Relaxed structures: Fm-3m TiN(100) on F-43m YNiSb(100)

9 cells of TiN(100) on 4 of YNiSb(100), with [01-1] along [01-1]; the film is strained by −0.6% and −0.6% in the plane and +0.4% along its normal. The learned potential PET-MAD placed the film on the substrate, for up to three pairs of terminations. DFT then relaxed up to 6 Å on each side of the interface, with the rest of the substrate held and the rest of the film rigid, and the same atoms of each slab alone.

The interface (54 N, 28 Ni, 28 Sb, 54 Ti and 28 Y atoms), relaxed in r2SCAN+rVV10:
192
Lattice="0 8.9265 0 -8.9265 0 0 0 0 48" pbc="T T F"
Ni -6.694 0.003 7.102
Ni -2.23 4.466 7.102
Sb -6.697 2.225 8.236
Sb -2.235 2.242 8.238
Sb -6.698 6.705 8.238
Sb -2.234 6.688 8.236
Y -4.38 0.003 8.284
Y -0.087 0.003 8.284
Y -8.843 4.466 8.284
Y -4.55 4.467 8.284
Ni -4.463 2.234 9.854
Ni 0 2.235 9.854
Ni -4.463 6.698 9.854
Ni 0 6.698 9.854
Sb -4.457 -0.001 11.418
Sb -0.01 0.001 11.418
Y -6.695 2.225 11.415
Y -2.234 2.239 11.416
Sb -8.921 4.463 11.418
Sb -4.474 4.464 11.418
Y -6.697 6.702 11.416
Y -2.232 6.688 11.415
Ni -6.695 0 12.983
Ni -2.232 0 12.983
Ni -6.695 4.463 12.983
Ni -2.232 4.463 12.983
Y -4.463 0 14.561
Y 0 0 14.561
Sb -6.695 2.232 14.561
Sb -2.232 2.232 14.561
Y -4.463 4.463 14.561
Y 0 4.463 14.561
Sb -6.695 6.695 14.561
Sb -2.232 6.695 14.561
Ni -4.463 2.232 16.139
Ni 0 2.232 16.139
Ni -4.463 6.695 16.139
Ni 0 6.695 16.139
Sb -4.463 0 17.717
Sb 0 0 17.717
Y -6.695 2.232 17.717
Y -2.232 2.232 17.717
Sb -4.463 4.463 17.717
Sb 0 4.463 17.717
Y -6.695 6.695 17.717
Y -2.232 6.695 17.717
Ni -6.695 0 19.295
Ni -2.232 0 19.295
Ni -6.695 4.463 19.295
Ni -2.232 4.463 19.295
Y -4.463 0 20.873
Y 0 0 20.873
Sb -6.695 2.232 20.873
Sb -2.232 2.232 20.873
Y -4.463 4.463 20.873
Y 0 4.463 20.873
Sb -6.695 6.695 20.873
Sb -2.232 6.695 20.873
Ni -4.463 2.232 22.451
Ni 0 2.232 22.451
Ni -4.463 6.695 22.451
Ni 0 6.695 22.451
Y -6.705 2.206 24.049
Y -2.227 2.214 23.964
Sb -8.921 4.47 24.001
Sb -4.472 4.455 24.001
Y -6.687 6.719 24.049
Y -2.238 6.711 23.964
Sb -4.469 0.014 24.111
Sb -8.923 8.912 24.111
Ni -2.234 4.462 25.483
Ni -6.697 4.462 25.582
Ni -2.234 8.925 25.604
Ni -6.698 -0.001 25.759
Sb -2.181 2.212 27.02
Sb -2.29 6.712 27.02
Y -4.472 4.131 27.101
Y -8.924 4.793 27.1
Sb -6.886 2.209 27.239
Sb -6.511 6.715 27.238
Y -4.365 0.07 27.472
Y -0.106 8.854 27.471
Ni -0.266 2.646 28.526
Ni -4.208 6.279 28.526
N -3.768 0.046 30.065
N -0.711 8.879 30.065
Ti -2.249 1.504 30.204
N -3.74 3.007 30.208
N -0.739 5.918 30.209
Ti -2.23 7.421 30.204
N -6.703 -0.001 30.258
N -0.741 2.957 30.301
Ti -2.24 4.463 30.291
N -3.738 5.968 30.302
Ti -8.094 1.455 30.378
Ti -5.23 1.565 30.36
N -6.683 2.994 30.362
Ti -8.152 4.45 30.394
Ti -5.254 4.475 30.394
N -6.722 5.931 30.361
Ti -8.176 7.36 30.361
Ti -5.311 7.47 30.377
Ti -3.708 0.002 32.33
N -2.242 1.474 32.295
N -2.24 4.462 32.307
N -2.238 7.451 32.296
Ti -0.773 8.924 32.331
Ti -6.703 0 32.43
N -8.196 1.475 32.369
N -5.203 1.49 32.359
Ti -0.769 2.948 32.373
Ti -3.698 2.973 32.391
N -8.198 4.457 32.376
N -5.208 4.468 32.376
Ti -3.71 5.977 32.373
Ti -0.782 5.951 32.391
N -8.203 7.436 32.36
N -5.211 7.45 32.368
Ti -6.704 2.967 32.462
Ti -6.702 5.957 32.462
N -6.703 -0.001 34.514
N -0.758 0 34.476
Ti -8.185 1.484 34.469
Ti -5.206 1.495 34.468
Ti -2.246 1.487 34.464
N -6.7 2.975 34.533
N -3.722 2.977 34.499
N -0.755 2.97 34.486
Ti -8.193 4.462 34.491
Ti -5.212 4.463 34.491
Ti -2.24 4.463 34.471
N -6.705 5.95 34.533
N -0.757 5.948 34.499
N -3.724 5.955 34.486
Ti -8.199 7.43 34.469
Ti -5.221 7.441 34.469
Ti -2.233 7.438 34.464
N -3.721 8.925 34.476
Ti -6.703 0 36.605
Ti -3.728 0 36.605
Ti -0.752 0 36.605
N -8.189 1.487 36.574
N -5.214 1.487 36.574
N -2.238 1.487 36.574
Ti -6.703 2.975 36.605
Ti -3.728 2.975 36.605
Ti -0.752 2.975 36.605
N -8.189 4.462 36.574
N -5.214 4.462 36.574
N -2.238 4.462 36.574
Ti -6.703 5.951 36.605
Ti -3.728 5.951 36.605
Ti -0.752 5.951 36.605
N -8.189 7.438 36.574
N -5.214 7.438 36.574
N -2.238 7.438 36.574
Ti -8.191 1.486 38.688
Ti -5.215 1.486 38.688
Ti -2.24 1.486 38.688
N -6.701 2.974 38.709
N -3.725 2.974 38.709
N -0.75 2.974 38.709
Ti -8.191 4.462 38.688
Ti -5.215 4.462 38.688
Ti -2.24 4.462 38.688
N -6.701 5.949 38.709
N -3.725 5.949 38.709
N -0.75 5.949 38.709
Ti -8.191 7.437 38.688
Ti -5.215 7.437 38.688
Ti -2.24 7.437 38.688
N -6.701 8.925 38.709
N -3.725 8.925 38.709
N -0.75 8.925 38.709
Ti -6.701 2.973 40.695
Ti -3.725 2.973 40.695
Ti -0.75 2.973 40.695
Ti -6.701 5.949 40.695
Ti -3.725 5.949 40.695
Ti -0.75 5.949 40.695
Ti -6.701 8.924 40.695
Ti -3.725 8.924 40.695
Ti -0.75 8.924 40.695
N -8.187 1.488 40.884
N -5.212 1.488 40.884
N -2.236 1.488 40.884
N -8.187 4.463 40.884
N -5.212 4.463 40.884
N -2.236 4.463 40.884
N -8.187 7.439 40.884
N -5.212 7.439 40.884
N -2.236 7.439 40.884

The strained slab of Fm-3m TiN(100) alone (54 N and 54 Ti atoms), relaxed in r2SCAN+rVV10:
108
Lattice="0 8.9265 0 -8.9265 0 0 0 0 24" pbc="T T F"
N -6.703 0.001 6.679
N -3.728 0.001 6.679
N -0.752 0.001 6.679
N -6.703 2.976 6.679
N -3.728 2.976 6.679
N -0.752 2.976 6.679
N -6.703 5.952 6.679
N -3.728 5.952 6.679
N -0.752 5.952 6.679
Ti -8.191 1.489 6.853
Ti -5.215 1.489 6.853
Ti -2.24 1.489 6.853
Ti -8.191 4.464 6.853
Ti -5.215 4.464 6.853
Ti -2.24 4.464 6.853
Ti -8.191 7.44 6.853
Ti -5.215 7.44 6.853
Ti -2.24 7.44 6.853
N -8.191 1.489 8.825
N -5.215 1.489 8.825
N -2.24 1.489 8.825
N -8.191 4.464 8.825
N -5.215 4.464 8.825
N -2.24 4.464 8.825
N -8.191 7.44 8.825
N -5.215 7.44 8.825
N -2.24 7.44 8.825
Ti -6.703 0.001 8.888
Ti -3.728 0.001 8.888
Ti -0.752 0.001 8.888
Ti -6.703 2.977 8.888
Ti -3.727 2.976 8.888
Ti -0.752 2.976 8.888
Ti -6.703 5.952 8.888
Ti -3.728 5.952 8.888
Ti -0.752 5.952 8.888
Ti -8.191 1.489 10.931
Ti -5.215 1.489 10.931
Ti -2.24 1.489 10.931
Ti -8.191 4.464 10.931
Ti -5.215 4.464 10.931
Ti -2.24 4.464 10.931
Ti -8.191 7.44 10.931
Ti -5.215 7.44 10.931
Ti -2.24 7.44 10.931
N -6.703 0.001 10.981
N -3.728 0.001 10.981
N -0.752 0.001 10.981
N -6.703 2.977 10.981
N -3.728 2.977 10.981
N -0.752 2.977 10.981
N -6.703 5.952 10.981
N -3.728 5.952 10.981
N -0.752 5.952 10.981
N -8.19 1.488 13.047
N -5.214 1.488 13.047
N -2.238 1.488 13.047
N -8.19 4.463 13.047
N -5.214 4.463 13.047
N -2.238 4.463 13.047
N -8.19 7.439 13.047
N -5.214 7.439 13.047
N -2.238 7.439 13.047
Ti -6.704 0.001 13.077
Ti -3.728 0.001 13.077
Ti -0.753 0.001 13.077
Ti -6.704 2.977 13.077
Ti -3.728 2.977 13.077
Ti -0.753 2.977 13.077
Ti -6.704 5.952 13.077
Ti -3.728 5.952 13.077
Ti -0.753 5.952 13.077
N -6.701 0 15.181
N -3.726 0 15.181
N -0.75 0 15.181
Ti -8.191 1.487 15.161
Ti -5.216 1.487 15.161
Ti -2.24 1.487 15.161
N -6.701 2.975 15.181
N -3.726 2.975 15.181
N -0.75 2.975 15.181
Ti -8.191 4.463 15.161
Ti -5.216 4.463 15.161
Ti -2.24 4.463 15.161
N -6.701 5.951 15.181
N -3.726 5.951 15.181
N -0.75 5.951 15.181
Ti -8.191 7.438 15.161
Ti -5.216 7.438 15.161
Ti -2.24 7.438 15.161
Ti -6.701 -0.001 17.168
Ti -3.726 -0.001 17.168
Ti -0.75 -0.001 17.168
Ti -6.701 2.975 17.168
Ti -3.726 2.975 17.168
Ti -0.75 2.975 17.168
Ti -6.701 5.95 17.168
Ti -3.726 5.95 17.168
Ti -0.75 5.95 17.168
N -8.188 1.489 17.357
N -5.212 1.489 17.357
N -2.237 1.489 17.357
N -8.188 4.464 17.357
N -5.212 4.464 17.357
N -2.237 4.464 17.357
N -8.188 7.44 17.357
N -5.212 7.44 17.357
N -2.237 7.44 17.357
